Relaxed surfaces of C28Hf32S8Cu (R3m)

Miller indices refer to the conventional cell with roughly a = 6.6 Å, c = 74.7 Å. A slab's termination, or an adsorbate's site, needn't be the most stable one. Unless it was free, the lattice is the bulk crystal's, which may come from another functional.

A (0001) slab (28 C, 1 Cu, 32 Hf and 8 S atoms), relaxed in r2SCAN with the first 33 atoms held:
69
Lattice="6.6455 0 0 -3.3227 5.7551 0 0 0 37.873" pbc="T T F"
Cu 0 3.837 6.618
S 0 1.807 7.28
S 3.323 1.918 7.316
S -1.758 4.852 7.28
S 1.758 4.852 7.28
Hf 3.323 0.01 8.94
Hf 1.67 2.872 8.94
Hf 4.975 2.872 8.94
Hf 0 0 9.009
C 1.663 0.96 10.206
C 4.983 0.96 10.206
C 0 3.837 10.188
C 3.323 3.835 10.206
Hf 0 1.922 11.597
Hf 3.323 1.918 11.59
Hf -1.659 4.794 11.597
Hf 1.659 4.794 11.597
C 0 0 12.883
C -1.66 2.878 12.882
C 1.66 2.878 12.882
C 0 5.754 12.882
Hf 1.661 0.959 14.243
Hf 4.984 0.959 14.243
Hf 0 3.837 14.245
Hf 3.323 3.837 14.243
C 0 1.919 15.552
C 3.323 1.918 15.551
C -1.661 4.796 15.552
C 1.661 4.796 15.552
Hf 0 0 16.892
Hf 3.323 0 16.892
Hf -1.662 2.877 16.892
Hf 1.662 2.877 16.892
C 1.661 0.959 18.219
C 4.984 0.959 18.219
C 0 3.837 18.219
C 3.323 3.837 18.219
Hf 0 1.918 19.544
Hf 3.323 1.918 19.544
Hf -1.661 4.796 19.544
Hf 1.661 4.796 19.544
C 0 0 20.883
C 3.323 0 20.883
C -1.661 2.878 20.883
C 1.661 2.878 20.883
Hf 1.661 0.959 22.199
Hf 4.984 0.959 22.199
Hf 0 3.837 22.199
Hf 3.323 3.837 22.199
C 0 1.918 23.549
C 3.323 1.918 23.55
C -1.661 4.796 23.549
C 1.661 4.796 23.549
Hf 0 0 24.858
Hf 3.323 0 24.857
Hf -1.661 2.878 24.857
Hf 1.661 2.878 24.857
C 1.661 0.959 26.224
C 4.984 0.959 26.224
C 0 3.837 26.223
C 3.323 3.837 26.224
Hf 0 1.918 27.527
Hf 3.323 1.918 27.528
Hf -1.661 4.796 27.527
Hf 1.661 4.796 27.527
S 0 0 29.124
S -1.661 2.878 29.125
S 1.661 2.878 29.125
S 0 5.754 29.125

A (0001) slab with F added as an adsorbate (28 C, 1 Cu, 1 F, 32 Hf and 8 S atoms), relaxed in r2SCAN with the first 36 atoms held:
70
Lattice="6.6455 0 0 -3.3227 5.7551 0 0 0 37.873" pbc="T T F"
S 0 0 6.256
S 3.323 0 6.256
S -1.662 2.877 6.256
S 1.662 2.877 6.256
Hf 0 1.919 7.855
Hf 3.323 1.918 7.855
Hf -1.661 4.796 7.855
Hf 1.661 4.796 7.855
C 1.661 0.959 9.157
C 4.984 0.959 9.157
C 0 3.837 9.156
C 3.323 3.837 9.157
Hf 0 0 10.52
Hf 3.323 0.002 10.528
Hf 1.663 2.877 10.528
Hf 4.982 2.877 10.528
C 0 1.919 11.823
C 3.323 1.918 11.821
C -1.661 4.796 11.823
C 1.661 4.796 11.823
Hf 1.66 0.959 13.18
Hf 4.985 0.959 13.18
Hf 0 3.837 13.179
Hf 3.323 3.838 13.18
C 0 0 14.489
C 3.323 0 14.491
C -1.662 2.877 14.491
C 1.662 2.877 14.491
Hf 0 1.919 15.831
Hf 3.323 1.918 15.83
Hf -1.661 4.796 15.831
Hf 1.661 4.796 15.831
C 1.661 0.959 17.156
C 4.984 0.959 17.156
C 0 3.837 17.155
C 3.323 3.837 17.156
Hf 0 0 18.482
Hf 3.323 0 18.481
Hf -1.662 2.878 18.481
Hf 1.661 2.878 18.481
C 0 1.918 19.822
C 3.323 1.918 19.823
C -1.661 4.796 19.821
C 1.661 4.796 19.821
Hf 1.661 0.959 21.13
Hf 4.985 0.959 21.13
Hf 0 3.836 21.129
Hf 3.323 3.837 21.13
C 0 0 22.49
C -1.662 2.877 22.491
C 1.662 2.877 22.491
C 0 5.754 22.493
Hf 0 1.922 23.78
Hf 3.323 1.921 23.78
Hf -1.658 4.796 23.775
Hf 1.658 4.796 23.775
C 1.655 0.959 25.169
C 4.99 0.959 25.169
C 0 3.836 25.178
C 3.323 3.837 25.171
Hf 0 0.003 26.404
Hf 3.323 0.01 26.439
Hf 1.671 2.883 26.446
Hf 4.974 2.883 26.446
S 0 1.855 28.104
S 3.323 1.922 28.053
S -1.686 4.818 28.07
S 1.686 4.818 28.07
Cu -0.001 3.704 29.277
F -0.001 4.58 30.797

A (0001) slab with F added as an adsorbate (28 C, 1 Cu, 1 F, 32 Hf and 8 S atoms), relaxed in r2SCAN with the first 33 atoms held:
70
Lattice="6.6455 0 0 -3.3227 5.7551 0 0 0 37.873" pbc="T T F"
Cu 0 3.837 6.618
S 0 1.807 7.28
S 3.323 1.918 7.316
S -1.758 4.852 7.28
S 1.758 4.852 7.28
Hf 3.323 0.01 8.94
Hf 1.67 2.872 8.94
Hf 4.975 2.872 8.94
Hf 0 0 9.009
C 1.663 0.96 10.206
C 4.983 0.96 10.206
C 0 3.837 10.188
C 3.323 3.835 10.206
Hf 0 1.922 11.597
Hf 3.323 1.918 11.59
Hf -1.659 4.794 11.597
Hf 1.659 4.794 11.597
C 0 0 12.883
C -1.66 2.878 12.882
C 1.66 2.878 12.882
C 0 5.754 12.882
Hf 1.661 0.959 14.243
Hf 4.984 0.959 14.243
Hf 0 3.837 14.245
Hf 3.323 3.837 14.243
C 0 1.919 15.552
C 3.323 1.918 15.551
C -1.661 4.796 15.552
C 1.661 4.796 15.552
Hf 0 0 16.892
Hf 3.323 0 16.892
Hf -1.662 2.877 16.892
Hf 1.662 2.877 16.892
C 1.661 0.96 18.219
C 4.984 0.96 18.219
C -0.001 3.836 18.219
C 3.321 3.836 18.218
Hf -0.001 1.919 19.545
Hf 3.323 1.918 19.544
Hf -1.661 4.796 19.546
Hf 1.66 4.797 19.545
C 3.321 0.001 20.884
C 1.661 2.877 20.887
C 4.981 2.878 20.887
C 3.322 5.754 20.885
Hf 1.657 0.962 22.191
Hf 4.984 0.958 22.196
Hf -0.001 3.837 22.202
Hf 3.318 3.837 22.188
C -0.001 1.917 23.556
C 3.321 1.915 23.566
C -1.664 4.796 23.557
C 1.654 4.797 23.557
Hf 3.307 0.019 24.834
Hf 4.954 2.878 24.838
Hf 3.327 5.745 24.831
Hf 1.666 2.869 24.854
C 4.953 0.968 26.243
C 3.342 3.83 26.22
C 1.648 0.954 26.266
C 0.017 3.824 26.255
Hf -0.08 1.901 27.438
Hf 1.625 4.854 27.389
Hf -1.646 4.756 27.505
Hf 3.222 1.933 27.677
F 2.443 3.664 28.825
S 5.007 2.833 29.124
S 0.135 5.58 29.117
S 0.22 0.079 29.37
S 1.271 1.819 29.566

A (0001) slab (28 C, 1 Cu, 32 Hf and 8 S atoms), relaxed in r2SCAN with the first 36 atoms held:
69
Lattice="6.6455 0 0 -3.3227 5.7551 0 0 0 37.873" pbc="T T F"
S 0 0 6.256
S 3.323 0 6.256
S -1.662 2.877 6.256
S 1.662 2.877 6.256
Hf 0 1.919 7.855
Hf 3.323 1.918 7.855
Hf -1.661 4.796 7.855
Hf 1.661 4.796 7.855
C 1.661 0.959 9.157
C 4.984 0.959 9.157
C 0 3.837 9.156
C 3.323 3.837 9.157
Hf 0 0 10.52
Hf 3.323 0.002 10.528
Hf 1.663 2.877 10.528
Hf 4.982 2.877 10.528
C 0 1.919 11.823
C 3.323 1.918 11.821
C -1.661 4.796 11.823
C 1.661 4.796 11.823
Hf 1.66 0.959 13.18
Hf 4.985 0.959 13.18
Hf 0 3.837 13.179
Hf 3.323 3.838 13.18
C 0 0 14.489
C 3.323 0 14.491
C -1.662 2.877 14.491
C 1.662 2.877 14.491
Hf 0 1.919 15.831
Hf 3.323 1.918 15.83
Hf -1.661 4.796 15.831
Hf 1.661 4.796 15.831
C 1.661 0.959 17.156
C 4.984 0.959 17.156
C 0 3.837 17.155
C 3.323 3.837 17.156
Hf 0 0 18.482
Hf 3.323 0 18.481
Hf -1.661 2.877 18.481
Hf 1.662 2.877 18.481
C 0 1.918 19.822
C 3.323 1.918 19.824
C -1.661 4.796 19.822
C 1.662 4.796 19.822
Hf 1.662 0.959 21.13
Hf 4.984 0.959 21.13
Hf 0 3.837 21.128
Hf 3.323 3.837 21.13
C 0 0 22.493
C -1.66 2.878 22.494
C 1.66 2.878 22.494
C 0 5.753 22.494
Hf 0 1.922 23.772
Hf 3.323 1.918 23.777
Hf -1.657 4.793 23.772
Hf 1.658 4.793 23.772
C 1.667 0.961 25.172
C 4.98 0.961 25.172
C 0 3.836 25.192
C 3.323 3.83 25.172
Hf 0.001 0 26.366
Hf 3.323 0.009 26.437
Hf 1.67 2.872 26.437
Hf 4.976 2.872 26.437
S 0.001 1.805 28.093
S 3.323 1.917 28.058
S -1.758 4.851 28.092
S 1.759 4.851 28.092
Cu 0.001 3.836 28.752
